Relaxed point defects in ZrSnO4 (P2/c)

Each is one defect in a periodic cell, named by the atoms that it adds and removes. Nearby atoms may have rearranged, and its site needn't be the most stable one. Unless it was free, the lattice is the bulk crystal's, which may come from another functional.

O in place of one Sn atom (O65Sn15Zr16, charge -4), loosely relaxed in r2SCAN:
96
Lattice="9.75 -5.7331 -0.1012 -9.75 -5.7331 0.1012 0.2043 -5.7331 -10.489" pbc="T T T"
O 3.905 -12.08 -10.152
O -1.034 -6.429 -10.249
O -1.342 -14.929 -10.089
O -0.893 -12.096 -10.108
O 3.709 -9.228 -10.085
O -5.746 -12.076 -10.019
O -1.149 -9.238 -10.011
O -5.966 -9.226 -9.948
O 1.079 -14.714 -9.403
Zr -2.241 -13.416 -9.222
Zr 2.582 -13.406 -9.167
Sn 0.165 -10.526 -9.176
Sn 4.995 -10.517 -9.219
Zr 2.522 -7.499 -9.227
Sn -4.658 -10.524 -9.108
Zr -2.182 -7.477 -9.123
O 6.288 -9.216 -8.353
O 6.066 -12.09 -8.323
O 1.482 -9.255 -8.339
O -3.378 -9.219 -8.26
O -3.593 -12.082 -8.191
O 1.264 -12.088 -8.235
O 1.339 -6.471 -8.145
O -8.238 -9.368 -8.005
O -0.956 -10.883 -7.482
O 3.891 -10.863 -7.5
O 3.69 -8.003 -7.488
O -1.2 -13.728 -7.406
O -5.787 -10.856 -7.399
O -1.156 -8.061 -7.407
O -6.043 -7.988 -7.297
O -1.188 -5.324 -7.314
Zr 7.47 -9.665 -6.693
Sn 0.12 -12.458 -6.562
Zr -2.315 -9.637 -6.553
Zr 2.537 -9.577 -6.603
Sn 0.117 -6.665 -6.593
Sn 5.004 -6.727 -6.625
Sn -4.747 -6.685 -6.486
Zr -7.155 -9.658 -6.42
O 1.439 -13.726 -5.678
O 1.194 -10.863 -5.659
O 6.064 -10.858 -5.664
O -3.431 -7.99 -5.656
O 1.42 -7.991 -5.672
O 6.272 -7.992 -5.707
O -3.663 -10.878 -5.565
O 1.199 -5.125 -5.591
O -1.042 -12.079 -4.902
O 3.633 -9.22 -4.864
O 3.853 -6.343 -4.921
O -1.253 -9.246 -4.795
O -5.892 -6.351 -4.782
O -0.975 -6.417 -4.78
O -1.248 -3.494 -4.795
O -6.089 -9.231 -4.695
Sn 0.075 -10.52 -3.951
Sn 4.936 -10.486 -3.977
Zr 7.383 -7.587 -4.02
Sn -4.785 -10.537 -3.863
Zr -2.374 -7.61 -3.89
Zr 2.5 -7.593 -3.937
Sn 0.047 -4.781 -3.933
Zr -7.253 -7.585 -3.841
O 1.067 -12.17 -3.125
O 1.395 -9.248 -3.103
O 6.271 -9.226 -3.123
O 1.384 -3.512 -3.078
O -3.513 -9.219 -3.031
O 6.042 -6.355 -3.03
O -3.735 -6.348 -2.974
O 1.159 -6.317 -3.032
O -1.072 -10.872 -2.294
O 3.693 -8.031 -2.313
O 3.795 -5.154 -2.293
O -1.286 -8.003 -2.17
O -5.94 -5.114 -2.192
O -1.084 -5.121 -2.227
O -1.28 -2.273 -2.198
O -6.202 -7.981 -2.094
Zr 2.397 -9.626 -1.261
Sn -4.884 -6.674 -1.268
Sn 0.008 -6.685 -1.339
Sn 4.867 -6.727 -1.333
Zr 2.445 -3.905 -1.316
Zr -2.419 -3.839 -1.253
Sn 0.008 -0.945 -1.289
Zr -2.404 -9.688 -1.231
O 1.542 -7.781 -0.723
O -8.426 -5.337 -0.551
O -3.615 -7.978 -0.452
O 6.19 -8 -0.473
O 1.285 -2.325 -0.461
O 1.058 -5.098 -0.399
O 5.905 -5.142 -0.434
O -3.76 -5.124 -0.35

O in place of one Sn atom (O65Sn15Zr16, charge +1, atomic moments summing to 0.8 μB), loosely relaxed in r2SCAN:
96
Lattice="9.75 -5.7331 -0.1012 -9.75 -5.7331 0.1012 0.2043 -5.7331 -10.489" pbc="T T T"
O 3.994 -11.992 -10.224
O -0.937 -6.364 -10.184
O -0.903 -12.076 -10.116
O 3.764 -9.176 -10.106
O -5.692 -12.086 -10.025
O -1.128 -9.203 -9.996
O -0.692 -14.87 -9.871
O -6.09 -9.175 -9.928
Zr 2.643 -13.133 -9.331
Zr 2.538 -7.485 -9.283
O 0.167 -15.613 -9.18
Sn 0.179 -10.499 -9.18
Sn 5.076 -10.436 -9.234
Sn -4.727 -10.442 -9.125
Zr -2.286 -13.132 -9.031
Zr -2.209 -7.511 -9.036
O 1.024 -14.879 -8.5
O 1.486 -9.216 -8.353
O 6.446 -9.178 -8.427
O 6.041 -12.09 -8.329
O 1.253 -12.086 -8.248
O -3.413 -9.178 -8.247
O 1.245 -6.392 -8.223
O -3.631 -11.99 -8.128
O 3.894 -10.855 -7.572
O -1.026 -10.966 -7.541
O -5.889 -10.845 -7.451
O 3.663 -7.968 -7.522
O -1.154 -13.763 -7.402
O -1.161 -8.108 -7.371
O -6.201 -7.993 -7.435
O -1.225 -5.396 -7.443
Zr 7.452 -9.698 -6.653
Zr 2.547 -9.575 -6.621
Sn 0.112 -6.706 -6.582
Sn 4.937 -6.724 -6.591
Sn 0.143 -12.433 -6.539
Zr -2.342 -9.694 -6.545
Sn -4.815 -6.72 -6.53
Zr -7.168 -9.637 -6.413
O 6.282 -7.998 -5.766
O 1.452 -13.738 -5.718
O 6.056 -10.886 -5.689
O 1.176 -10.825 -5.672
O -3.482 -8.006 -5.664
O 1.432 -7.973 -5.677
O 1.144 -5.082 -5.686
O -3.713 -10.884 -5.575
O -1.026 -12.067 -4.874
O 3.64 -9.229 -4.854
O 3.821 -6.341 -4.904
O -6.104 -9.26 -4.776
O -1.286 -9.244 -4.787
O -5.896 -6.372 -4.814
O -0.981 -6.374 -4.818
O -1.236 -3.509 -4.81
Sn 0.071 -10.499 -3.953
Sn 4.953 -10.515 -3.981
Zr -2.37 -7.577 -3.961
Zr 7.388 -7.623 -4.047
Sn -4.8 -10.546 -3.881
Zr 2.516 -7.628 -3.92
Sn 0.084 -4.772 -3.928
Zr -7.223 -7.587 -3.816
O 1.14 -12.105 -3.086
O 1.385 -9.242 -3.059
O 6.268 -9.227 -3.108
O 6.081 -6.34 -3.063
O 1.434 -3.511 -3.084
O -3.493 -9.253 -2.998
O 1.175 -6.335 -3.001
O -3.698 -6.371 -2.949
O 3.861 -5.146 -2.289
O -1 -10.823 -2.199
O -1.296 -8 -2.163
O 3.625 -7.995 -2.202
O -5.905 -5.155 -2.179
O -1.026 -5.093 -2.208
O -1.274 -2.234 -2.185
O -6.117 -8.004 -2.108
Zr -2.426 -9.628 -1.362
Sn 4.963 -6.719 -1.378
Zr 2.443 -9.702 -1.314
Sn 0.011 -6.695 -1.332
Zr 2.492 -3.944 -1.315
Sn 0.073 -0.972 -1.326
Sn -4.791 -6.717 -1.234
Zr -2.383 -3.846 -1.247
O 1.306 -8.022 -0.467
O 1.309 -2.364 -0.493
O 6.262 -7.946 -0.443
O -8.403 -5.372 -0.362
O 6.044 -5.105 -0.421
O -3.396 -7.986 -0.336
O 1.175 -5.227 -0.333
O -3.744 -5.109 -0.298

O in place of one Sn atom (O65Sn15Zr16, charge -1, atomic moments summing to 0.9 μB), loosely relaxed in r2SCAN:
96
Lattice="9.75 -5.7331 -0.1012 -9.75 -5.7331 0.1012 0.2043 -5.7331 -10.489" pbc="T T T"
O 3.962 -11.987 -10.226
O -1.016 -6.358 -10.245
O -0.898 -12.061 -10.093
O 3.764 -9.163 -10.095
O -5.68 -12.079 -10.009
O -1.135 -9.185 -10.018
O -0.72 -14.832 -9.872
O -6.076 -9.177 -9.931
Zr 2.626 -13.157 -9.315
O 0.191 -15.578 -9.187
Sn 0.177 -10.457 -9.18
Sn 5.057 -10.434 -9.225
Zr 2.508 -7.404 -9.229
Sn -4.7 -10.43 -9.137
Zr -2.166 -7.427 -9.123
Zr -2.277 -13.162 -9.044
O 1.096 -14.799 -8.458
O 6.433 -9.18 -8.434
O 6.038 -12.071 -8.34
O 1.261 -12.037 -8.26
O -3.408 -9.167 -8.258
O 1.469 -9.155 -8.34
O -3.605 -11.99 -8.137
O 1.435 -6.28 -8.054
O 3.877 -10.856 -7.565
O -1.003 -10.915 -7.532
O 3.7 -7.977 -7.512
O -1.196 -13.721 -7.388
O -5.82 -10.815 -7.431
O -1.14 -8.066 -7.408
O -6.202 -7.994 -7.426
O -1.202 -5.352 -7.345
Zr 7.46 -9.702 -6.663
Sn 0.136 -12.427 -6.569
Zr -2.335 -9.635 -6.577
Zr 2.555 -9.552 -6.618
Sn 0.121 -6.679 -6.58
Sn 4.96 -6.707 -6.592
Zr -7.247 -9.696 -6.504
Sn -4.814 -6.723 -6.537
O 1.426 -13.75 -5.743
O 6.039 -10.886 -5.693
O 1.188 -10.837 -5.685
O -3.477 -7.995 -5.655
O 1.421 -7.98 -5.668
O 6.271 -7.986 -5.746
O -3.691 -10.862 -5.575
O 1.159 -5.084 -5.594
O -1.024 -12.076 -4.893
O 3.829 -6.356 -4.907
O -6.154 -9.282 -4.818
O -1.272 -9.247 -4.797
O 3.625 -9.241 -4.848
O -5.902 -6.392 -4.81
O -0.967 -6.403 -4.77
O -1.249 -3.517 -4.79
Zr 7.383 -7.611 -4.051
Sn 0.083 -10.518 -3.969
Sn 4.945 -10.529 -3.988
Sn -4.822 -10.528 -3.901
Zr -7.26 -7.623 -3.855
Zr -2.351 -7.599 -3.935
Zr 2.503 -7.617 -3.92
Sn 0.058 -4.777 -3.892
O 1.113 -12.142 -3.1
O 1.388 -9.254 -3.072
O 6.259 -9.235 -3.126
O 6.061 -6.337 -3.073
O 1.411 -3.511 -3.06
O -3.485 -9.273 -2.983
O -3.702 -6.386 -2.956
O 1.165 -6.346 -2.976
O -1.014 -10.82 -2.251
O 3.835 -5.123 -2.302
O 3.621 -7.984 -2.227
O -5.888 -5.141 -2.171
O -1.05 -5.106 -2.184
O -1.282 -2.244 -2.202
O -6.13 -7.991 -2.12
O -1.293 -8.012 -2.137
Sn 4.934 -6.703 -1.39
Zr -2.408 -9.666 -1.33
Zr 2.434 -9.701 -1.304
Sn 0.007 -6.695 -1.304
Zr 2.487 -3.895 -1.285
Zr -2.415 -3.815 -1.257
Sn 0.033 -0.951 -1.29
Sn -4.8 -6.717 -1.235
O 1.336 -7.99 -0.482
O 6.193 -7.974 -0.467
O 1.293 -2.337 -0.455
O -3.405 -7.995 -0.354
O -8.375 -5.377 -0.417
O 5.985 -5.089 -0.44
O 1.149 -5.182 -0.341
O -3.731 -5.128 -0.307

O in place of one Sn atom (O65Sn15Zr16, charge -3, atomic moments summing to 0.9 μB), loosely relaxed in r2SCAN:
96
Lattice="9.75 -5.7331 -0.1012 -9.75 -5.7331 0.1012 0.2043 -5.7331 -10.489" pbc="T T T"
O -1.04 -6.445 -10.277
O 3.943 -12.023 -10.176
O -1.144 -14.791 -10.136
O -0.894 -12.075 -10.088
O 3.74 -9.178 -10.081
O -5.679 -12.079 -10.004
O -5.965 -9.183 -9.997
O -1.139 -9.224 -10.022
O -0.348 -15.643 -9.404
Zr 2.592 -13.347 -9.157
Sn 0.188 -10.478 -9.181
Sn 5.023 -10.475 -9.229
Zr 2.515 -7.425 -9.238
Zr -2.326 -13.211 -9.142
Sn -4.678 -10.456 -9.122
Zr -2.178 -7.473 -9.116
O 6.37 -9.179 -8.423
O 1.594 -14.804 -8.265
O 6.081 -12.058 -8.339
O 1.278 -12.017 -8.251
O -3.373 -9.191 -8.26
O 1.489 -9.188 -8.345
O -3.596 -12.004 -8.135
O 1.359 -6.378 -8.112
O -0.971 -10.885 -7.51
O 3.923 -10.822 -7.508
O 3.692 -7.966 -7.498
O -1.202 -13.697 -7.448
O -5.807 -10.838 -7.431
O -1.132 -8.074 -7.409
O -6.004 -7.956 -7.338
O -1.234 -5.374 -7.251
Zr 7.483 -9.645 -6.698
Sn 0.136 -12.44 -6.586
Zr -7.256 -9.637 -6.566
Zr 2.555 -9.555 -6.619
Sn 0.128 -6.67 -6.575
Sn 4.966 -6.691 -6.596
Zr -2.31 -9.634 -6.549
Sn -4.728 -6.669 -6.497
O 1.424 -13.708 -5.691
O 1.201 -10.839 -5.682
O 6.08 -10.843 -5.663
O -3.406 -7.97 -5.657
O 1.423 -7.989 -5.665
O 6.274 -7.967 -5.731
O -3.683 -10.853 -5.562
O 1.187 -5.105 -5.592
O -1.03 -12.07 -4.909
O 3.632 -9.217 -4.85
O 3.85 -6.354 -4.89
O -1.251 -9.249 -4.783
O -5.872 -6.346 -4.784
O -1.239 -3.493 -4.798
O -6.115 -9.22 -4.75
O -0.931 -6.416 -4.745
Sn 0.101 -10.527 -3.969
Sn 4.948 -10.489 -3.98
Zr 7.385 -7.582 -4.033
Sn -4.831 -10.508 -3.89
Zr -7.222 -7.62 -3.865
Zr -2.344 -7.574 -3.913
Zr 2.498 -7.6 -3.929
Sn 0.073 -4.771 -3.908
O 1.108 -12.153 -3.11
O 1.393 -9.248 -3.074
O 6.261 -9.202 -3.122
O 1.407 -3.51 -3.054
O -3.508 -9.218 -3.028
O -3.703 -6.344 -2.96
O 1.177 -6.342 -2.965
O 6.07 -6.304 -3.025
O -1.018 -10.839 -2.267
O 3.827 -5.124 -2.284
O -1.296 -8.002 -2.168
O 3.625 -7.982 -2.25
O -5.891 -5.111 -2.171
O -1.06 -5.121 -2.205
O -1.27 -2.255 -2.211
O -6.159 -7.976 -2.094
Zr -2.44 -9.7 -1.358
Zr 2.42 -9.668 -1.277
Sn -4.835 -6.687 -1.255
Sn 0.014 -6.716 -1.299
Sn 4.895 -6.711 -1.338
Zr 2.47 -3.905 -1.287
Zr -2.402 -3.827 -1.264
Sn 0.047 -0.948 -1.288
O 1.341 -7.991 -0.471
O 6.192 -7.999 -0.473
O -8.345 -5.395 -0.453
O -3.508 -7.989 -0.423
O 1.101 -5.148 -0.381
O 5.968 -5.101 -0.435
O 1.287 -2.345 -0.448
O -3.704 -5.151 -0.304

Zr in place of one O atom (O63Sn16Zr17, charge +2), loosely relaxed in r2SCAN:
96
Lattice="9.75 -5.7331 -0.1012 -9.75 -5.7331 0.1012 0.2043 -5.7331 -10.489" pbc="T T T"
O 4.061 -12.158 -10.19
O 3.779 -9.366 -10.19
O -1.333 -14.799 -10.082
O -0.946 -12.058 -10.132
O -0.866 -6.33 -10.126
O -6.046 -9.313 -9.967
O -1.118 -9.229 -10.005
O -5.834 -12.105 -9.915
Zr -2.434 -13.209 -9.289
Sn 5.112 -10.561 -9.254
Sn 0.147 -10.566 -9.156
Zr 2.649 -7.994 -9.182
Zr -2.156 -7.479 -9.178
Zr 2.727 -13.232 -9.127
Zr -7.463 -10.787 -9.126
Sn -4.526 -10.426 -9.128
Sn -0.123 -15.446 -8.655
O 6.316 -9.166 -8.385
O 1.199 -12.217 -8.261
O 6.186 -12.042 -8.267
O 1.52 -9.408 -8.222
O -3.353 -9.129 -8.237
O 1.449 -6.561 -8.155
O -3.622 -12.009 -8.14
O -1.101 -13.845 -7.554
O 3.885 -10.956 -7.614
O -0.987 -10.931 -7.477
O -5.903 -10.812 -7.535
O 3.773 -8.102 -7.427
O -1.127 -8.018 -7.435
O -6.018 -8.024 -7.308
O -1.104 -5.188 -7.314
Zr 7.278 -9.614 -6.594
Sn 0.14 -6.73 -6.567
Sn 4.973 -6.694 -6.611
Sn 0.096 -12.469 -6.545
Zr -2.279 -9.599 -6.52
Sn -4.719 -6.714 -6.488
Zr 2.651 -9.748 -6.448
Zr -7.042 -9.619 -6.223
O 1.45 -13.766 -5.731
O 1.474 -8.03 -5.716
O 6.308 -7.939 -5.737
O 1.196 -10.919 -5.606
O 6.051 -10.869 -5.627
O -3.714 -10.809 -5.633
O -3.398 -7.958 -5.623
O 1.209 -5.146 -5.649
O 3.774 -11.912 -4.983
O 3.765 -6.113 -5.037
O -1.045 -12.076 -4.894
O -1.247 -9.198 -4.785
O 3.692 -9.115 -4.787
O -0.941 -6.393 -4.82
O -1.258 -3.474 -4.833
O -5.957 -9.033 -4.661
Zr 2.49 -7.436 -4.063
Zr 7.432 -7.595 -3.974
Sn 0.04 -4.763 -3.967
Sn -4.728 -10.456 -3.881
Sn 0.034 -10.492 -3.946
Sn 4.954 -10.468 -3.931
Zr -7.264 -7.455 -3.852
Zr -2.362 -7.526 -3.869
O 1.339 -9.124 -3.172
O 1.387 -3.464 -3.177
O 6.285 -9.205 -3.095
O 6.054 -6.327 -3.113
O 1.095 -12.068 -3.039
O -3.457 -9.177 -3.018
O 1.221 -6.256 -2.953
O -3.79 -6.348 -2.948
O 3.619 -7.9 -2.32
O -1.061 -5.145 -2.26
O 3.872 -5.111 -2.32
O -1.057 -10.872 -2.249
O -1.266 -7.983 -2.152
O -5.963 -5.097 -2.174
O -1.245 -2.271 -2.155
O -6.259 -7.952 -2.12
Zr 2.454 -9.427 -1.54
Zr 2.408 -3.957 -1.463
Sn 4.973 -6.704 -1.402
Zr -2.399 -9.649 -1.32
Sn -4.964 -6.679 -1.251
Sn 0.041 -6.699 -1.295
Zr -2.359 -3.884 -1.26
Sn 0.054 -0.943 -1.261
O 1.314 -10.844 -0.62
O 6.222 -8.027 -0.492
O 1.346 -2.31 -0.452
O -3.68 -7.995 -0.44
O 1.358 -7.977 -0.377
O 6.046 -5.176 -0.445
O 1.113 -5.141 -0.353
O -3.739 -5.21 -0.317

Zr in place of one O atom (O63Sn16Zr17, charge +4), loosely relaxed in r2SCAN:
96
Lattice="9.75 -5.7331 -0.1012 -9.75 -5.7331 0.1012 0.2043 -5.7331 -10.489" pbc="T T T"
O 4.103 -12.118 -10.221
O -0.991 -12.033 -10.162
O 3.815 -9.404 -10.237
O -0.839 -6.324 -10.129
O -1.228 -14.8 -10.011
O -5.911 -12.215 -9.951
O -1.143 -9.223 -9.988
O -6.179 -9.327 -9.877
Zr -7.361 -11.018 -9.269
Sn 5.166 -10.552 -9.265
Zr -2.426 -13.207 -9.242
Zr 2.728 -13.078 -9.22
Zr 2.623 -8.231 -9.154
Zr -2.129 -7.437 -9.179
Sn 0.091 -10.586 -9.147
Sn -4.503 -10.311 -9.091
Sn 0.033 -15.256 -8.555
O 6.326 -9.15 -8.379
O 1.147 -12.259 -8.269
O 1.416 -6.586 -8.267
O -3.69 -11.984 -8.185
O 6.216 -11.998 -8.218
O -3.362 -9.038 -8.187
O 1.476 -9.495 -8.147
O 3.838 -11.01 -7.68
O -5.968 -10.78 -7.59
O -1.09 -13.823 -7.511
O -1.027 -10.948 -7.464
O -6.122 -8.059 -7.383
O 3.752 -8.126 -7.428
O -1.121 -7.996 -7.432
O -0.989 -5.138 -7.41
Zr 7.29 -9.69 -6.614
Sn 0.17 -6.727 -6.59
Sn 4.978 -6.72 -6.624
Sn 0.093 -12.451 -6.505
Zr -2.264 -9.572 -6.5
Sn -4.761 -6.741 -6.511
Zr 2.674 -9.8 -6.378
Zr -6.987 -9.623 -6.144
O 6.324 -7.971 -5.783
O 1.475 -13.777 -5.732
O -3.725 -10.803 -5.672
O 1.507 -8.021 -5.726
O 1.233 -5.143 -5.677
O 1.181 -10.922 -5.566
O 6.017 -10.882 -5.634
O -3.444 -7.958 -5.603
O 3.77 -6.082 -5.072
O 3.728 -11.882 -5.03
O -1.046 -12.072 -4.86
O -0.943 -6.375 -4.858
O -1.258 -3.497 -4.865
O -1.25 -9.177 -4.774
O 3.703 -9.099 -4.76
O -5.952 -9.042 -4.619
Zr 2.507 -7.407 -4.069
Zr 7.426 -7.64 -4.008
Sn 0.043 -4.762 -3.982
Sn -4.667 -10.456 -3.877
Sn 0.009 -10.481 -3.914
Sn 4.949 -10.477 -3.918
Zr -2.356 -7.519 -3.867
Zr -7.282 -7.425 -3.825
O 1.321 -9.091 -3.177
O 6.065 -6.355 -3.152
O 1.374 -3.441 -3.191
O 6.273 -9.217 -3.084
O 1.094 -12.049 -3
O -3.416 -9.182 -2.988
O -3.802 -6.351 -2.935
O 1.255 -6.2 -2.94
O 3.617 -7.896 -2.299
O -1.06 -5.136 -2.272
O 3.902 -5.123 -2.34
O -1.063 -10.869 -2.225
O -1.247 -7.967 -2.152
O -6.002 -5.118 -2.164
O -1.271 -2.295 -2.159
O -6.261 -7.969 -2.12
Zr 2.431 -9.395 -1.573
Zr 2.411 -3.993 -1.516
Sn 5.019 -6.7 -1.43
Zr -2.339 -9.618 -1.269
Sn 0.036 -6.667 -1.306
Zr -2.371 -3.896 -1.253
Sn 0.023 -0.982 -1.27
Sn -4.957 -6.707 -1.247
O 1.239 -10.801 -0.589
O 6.201 -8.037 -0.461
O -3.638 -7.984 -0.409
O 1.371 -7.934 -0.39
O 6.101 -5.191 -0.443
O 1.349 -2.318 -0.428
O -3.835 -5.167 -0.305
O 1.144 -5.156 -0.3

Zr in place of one O atom (O63Sn16Zr17, charge +6), loosely relaxed in r2SCAN:
96
Lattice="9.75 -5.7331 -0.1012 -9.75 -5.7331 0.1012 0.2043 -5.7331 -10.489" pbc="T T T"
O 3.891 -12.035 -10.16
O -0.881 -6.337 -10.159
O -1.139 -14.976 -10.098
O -5.665 -12.07 -10.095
O -5.91 -9.323 -10.107
O 3.637 -9.179 -10.088
O -0.832 -12.098 -9.981
O -1.184 -9.172 -10.026
Zr 2.773 -13.617 -9.514
Zr 2.549 -7.393 -9.408
Zr -2.296 -13.363 -9.258
Sn 0.171 -16.209 -9.203
Sn -4.532 -10.527 -9.165
Sn 4.923 -10.458 -9.221
Sn 0.101 -10.382 -9.158
Zr -2.221 -7.496 -9.139
O 6.237 -9.206 -8.365
O 1.484 -14.839 -8.324
O 6.062 -12.017 -8.308
O 1.431 -9.132 -8.298
O -3.416 -11.981 -8.156
O -3.35 -9.168 -8.203
O 1.324 -6.204 -8.15
O -1.2 -14.042 -7.631
O 3.747 -7.759 -7.637
O -1.088 -5.25 -7.612
O -5.717 -10.751 -7.483
O 3.638 -10.75 -7.547
O -0.618 -11.154 -7.36
O -1.135 -8.053 -7.415
O -6.186 -7.811 -7.366
Zr 7.292 -9.784 -6.729
Zr 2.574 -8.963 -6.57
Sn 5.098 -6.618 -6.642
Zr 2.431 -11.944 -6.518
Zr -7.193 -9.782 -6.53
Zr -2.155 -9.755 -6.537
Sn -4.498 -6.959 -6.528
Sn 0.048 -6.628 -6.543
Sn -0.499 -13.024 -6.181
O 1.395 -13.556 -5.764
O 6.412 -7.96 -5.839
O 5.939 -10.951 -5.742
O 1.373 -10.597 -5.602
O -3.341 -8.179 -5.593
O 1.102 -5.001 -5.629
O -3.582 -10.873 -5.536
O 1.42 -7.72 -5.536
O 8.605 -9.028 -5.084
O 3.88 -6.271 -4.994
O 3.709 -9.099 -4.857
O -6 -6.435 -4.945
O -1.14 -6.188 -4.896
O -6.162 -9.182 -4.813
O -1.14 -9.166 -4.831
O -1.103 -11.942 -4.692
Sn 4.916 -10.492 -4.03
Sn -4.807 -10.444 -3.911
Sn 0.132 -10.413 -3.92
Zr -2.297 -7.605 -3.852
Zr 7.203 -7.547 -3.938
Sn -0.008 -4.721 -3.91
Zr 2.601 -7.369 -3.759
Zr -7.198 -7.733 -3.593
O 6.255 -9.229 -3.182
O 1.459 -9.13 -3.105
O -3.771 -6.375 -3.081
O 1.229 -12.005 -3.025
O -3.492 -9.206 -3.025
O 6.034 -6.243 -2.978
O 1.352 -3.478 -3.039
O 1.121 -6.249 -2.915
O 3.699 -5.271 -2.401
O -5.956 -5.276 -2.304
O -0.949 -10.808 -2.211
O -1.078 -5.115 -2.189
O -1.311 -2.252 -2.245
O 3.635 -8.062 -2.138
O -1.288 -8.01 -2.146
O -6.091 -8.134 -2.04
Zr 2.434 -9.812 -1.489
Sn 0.008 -0.988 -1.369
Zr -2.441 -9.729 -1.306
Sn -4.777 -6.745 -1.314
Sn -0.017 -6.73 -1.257
Sn 4.906 -6.692 -1.318
Zr 2.422 -4.064 -1.252
Zr -2.427 -3.844 -1.294
O -3.531 -8.053 -0.451
O 1.297 -8.122 -0.517
O 6.213 -7.976 -0.461
O 1.278 -2.343 -0.536
O -3.68 -5.19 -0.389
O 5.906 -5.122 -0.388
O -8.498 -5.304 -0.179
O 1.139 -5.267 -0.171

Zr in place of one O atom (O63Sn16Zr17, charge -2), loosely relaxed in r2SCAN:
96
Lattice="9.75 -5.7331 -0.1012 -9.75 -5.7331 0.1012 0.2043 -5.7331 -10.489" pbc="T T T"
O 3.551 -14.828 -10.355
O 4.05 -12.155 -10.154
O 3.752 -9.385 -10.179
O -1.288 -14.84 -10.086
O -5.864 -12.272 -10.079
O -0.977 -12.022 -10.126
O -0.853 -6.199 -10.113
O -1.062 -9.161 -10.012
Zr 2.602 -13.315 -9.286
Zr -2.391 -13.246 -9.225
Sn 0.16 -10.552 -9.168
Sn 5.075 -10.558 -9.243
Zr 2.639 -7.851 -9.202
Sn -4.395 -10.262 -9.139
Zr -2.072 -7.422 -9.072
Zr -7.147 -10.725 -8.999
Sn 0.03 -15.718 -8.888
O 6.323 -9.202 -8.38
O 1.161 -12.224 -8.284
O 6.188 -12.038 -8.264
O 1.302 -6.599 -8.299
O 1.51 -9.411 -8.246
O -3.117 -9.04 -8.177
O -3.589 -12.078 -8.12
O 3.931 -10.894 -7.552
O -1.132 -13.84 -7.53
O -1.006 -10.906 -7.499
O 3.767 -8.131 -7.455
O -1.046 -7.991 -7.363
O -6.055 -7.946 -7.381
O -1.091 -5.213 -7.415
O -6.133 -11.04 -7.112
Sn 0.046 -12.439 -6.572
Zr 7.343 -9.617 -6.63
Sn 0.22 -6.672 -6.57
Sn 4.952 -6.702 -6.595
Zr 2.62 -9.683 -6.512
Zr -2.249 -9.61 -6.461
Sn -4.74 -6.709 -6.497
Zr -7.22 -9.461 -6.388
O 1.336 -13.683 -5.657
O 1.161 -10.874 -5.652
O 1.522 -7.975 -5.725
O 6.311 -7.976 -5.738
O 6.079 -10.87 -5.631
O -3.671 -10.83 -5.602
O -3.414 -7.965 -5.625
O 1.198 -5.113 -5.609
O -1.082 -12.031 -4.887
O 3.653 -9.191 -4.793
O -0.961 -6.355 -4.838
O 3.97 -6.373 -4.79
O -5.94 -6.264 -4.847
O -1.261 -3.461 -4.818
O -6.028 -9.164 -4.708
O -1.218 -9.165 -4.75
Sn 0.053 -10.504 -3.955
Zr 7.387 -7.576 -3.992
Zr 2.499 -7.465 -3.989
Sn 0.049 -4.74 -3.959
Sn -4.759 -10.478 -3.872
Sn 4.949 -10.477 -3.945
Zr -2.364 -7.514 -3.895
Zr -7.231 -7.535 -3.844
O 1.286 -9.092 -3.207
O 6.264 -9.183 -3.081
O 1.365 -3.448 -3.128
O 1.152 -12.038 -3.036
O -3.467 -9.175 -3.021
O -3.779 -6.352 -2.977
O 6.128 -6.287 -3.005
O 1.193 -6.228 -2.961
O 3.608 -7.956 -2.307
O -1.083 -5.099 -2.266
O 3.858 -5.146 -2.268
O -1.008 -10.824 -2.225
O -1.33 -7.956 -2.166
O -5.971 -5.137 -2.213
O -1.248 -2.211 -2.174
O -6.193 -8.016 -2.149
Zr 2.364 -9.549 -1.536
Sn 4.944 -6.745 -1.364
Zr 2.418 -3.958 -1.411
Zr -2.434 -9.657 -1.318
Sn -4.923 -6.693 -1.255
Sn -0.035 -6.666 -1.332
Sn 0.078 -0.929 -1.254
Zr -2.359 -3.826 -1.237
O 1.304 -10.923 -0.505
O 1.196 -7.978 -0.513
O 1.301 -2.357 -0.486
O -3.629 -8.009 -0.431
O -3.653 -5.196 -0.423
O 1.102 -5.169 -0.363
O 6.025 -5.167 -0.423
O -3.498 -2.27 -0.305
